Relaxed surfaces of Dy2PdGa3 (Cm)

Miller indices refer to the conventional cell with roughly a = 10.3 Å, b = 4.4 Å, c = 7.1 Å, beta = 132.4°. A slab's termination, or an adsorbate's site, needn't be the most stable one. Unless it was free, the lattice is the bulk crystal's, which may come from another functional.

A (20-1) slab (6 Dy, 9 Ga and 3 Pd atoms), relaxed in r2SCAN with the first 6 atoms held:
18
Lattice="4.3995 0 0 -2.1998 5.2527 0 0 0 28.5288" pbc="T T F"
Dy 0 2.613 12.793
Ga 2.2 4.706 12.863
Ga 2.2 0.524 13.683
Pd 2.2 2.79 14.878
Dy 0 0.631 15.736
Ga 0 3.751 15.731
Dy 2.2 2.304 7.842
Ga 0 4.304 7.751
Ga 0 0.142 8.504
Pd 0 2.391 9.796
Dy 2.2 0.306 10.626
Ga 2.2 3.413 10.64
Dy 2.2 2.904 17.854
Ga 0 5.024 18.032
Ga 0 0.906 18.784
Pd 0 3.166 19.988
Ga 2.2 4.164 20.749
Dy 2.2 0.996 20.837

A (001) slab (6 Dy, 9 Ga and 3 Pd atoms), relaxed in r2SCAN with the first 6 atoms held:
18
Lattice="4.3995 0 0 -2.1998 5.1328 0 0 0 28.9282" pbc="T T F"
Ga 0 2.419 12.913
Dy 2.2 4.474 12.934
Ga 2.2 1.534 13.931
Ga 0 4.337 15.062
Dy 0 1.334 16.016
Pd 2.2 3.427 15.968
Ga 2.2 2.828 7.807
Dy 0 4.798 7.84
Ga 0 1.815 8.598
Ga 2.2 4.729 9.888
Pd 0 3.724 10.67
Dy 2.2 1.659 10.811
Ga 2.2 2.111 18.146
Dy 0 4.193 18.174
Ga 0 1.188 19.13
Ga 2.2 4.218 20.573
Pd 0 3.106 20.886
Dy 2.2 1.19 21.188

A (31-2) slab (10 Dy, 15 Ga and 5 Pd atoms), relaxed in r2SCAN with the first 8 atoms held:
30
Lattice="5.6948 0 0 -2.2557 8.0504 0 0 0 27.0962" pbc="T T F"
Ga -0.608 5.316 11.679
Ga 1.123 2.21 12.835
Ga 3.249 6.04 13.34
Dy 0.473 7.549 13.431
Dy 4 3.136 13.606
Pd 1.159 4.604 13.705
Ga -0.052 0.396 14.261
Ga -0.577 5.34 15.417
Ga 2.713 3.822 8.011
Ga -1.209 7.808 8.19
Dy 3.812 1.037 8.311
Dy -0.298 5.036 8.332
Pd 2.543 6.259 8.771
Ga 1.038 2.187 8.991
Ga 0.585 7.07 10.272
Ga -0.811 2.955 10.641
Dy 2.129 4.36 10.931
Dy -0.01 0.063 11.052
Pd 2.875 1.429 11.108
Ga 3.826 1.113 15.921
Dy 1.024 2.606 16.023
Dy 2.31 6.235 16.144
Pd -0.518 7.724 16.334
Ga 3.857 3.542 16.844
Ga -0.007 0.363 18.046
Pd -0.001 2.839 18.551
Ga 2.082 4.284 18.619
Dy -0.757 5.738 18.604
Dy 2.905 1.271 18.745
Ga 1.977 6.695 19.235

A (11-2) slab (10 Dy, 15 Ga and 5 Pd atoms), relaxed in r2SCAN with the first 8 atoms held:
30
Lattice="5.5843 0 0 2.3003 8.1148 0 0 0 27.1203" pbc="T T F"
Ga 1.656 1.008 11.613
Pd 3.449 4.223 12.895
Ga 5.56 0.389 13.471
Dy 4.979 6.975 13.458
Ga 3.419 1.82 13.741
Dy 6.244 3.339 13.705
Ga 2.223 6.036 14.225
Pd 1.716 1.136 15.508
Pd 4.738 2.333 8.121
Ga 3.455 6.515 8.113
Dy 6.038 5.142 8.315
Dy 1.97 1.273 8.46
Ga 7.136 8.01 8.584
Ga 3.28 4.178 8.987
Pd 5.274 7.333 10.26
Ga 1.659 3.456 10.82
Dy 4.417 1.963 10.865
Ga 5.144 4.925 11.148
Dy 2.395 6.393 11.1
Dy 3.272 3.867 16.023
Ga 6.161 5.419 16.137
Dy 4.528 0.273 16.277
Ga 4.001 6.845 16.386
Ga 6.044 2.948 16.859
Pd 2.341 6.179 18.153
Dy 1.444 0.809 18.715
Ga 4.274 2.252 18.758
Ga 2.183 3.787 18.857
Dy 5.029 5.273 18.934
Ga 6.447 7.873 19.239
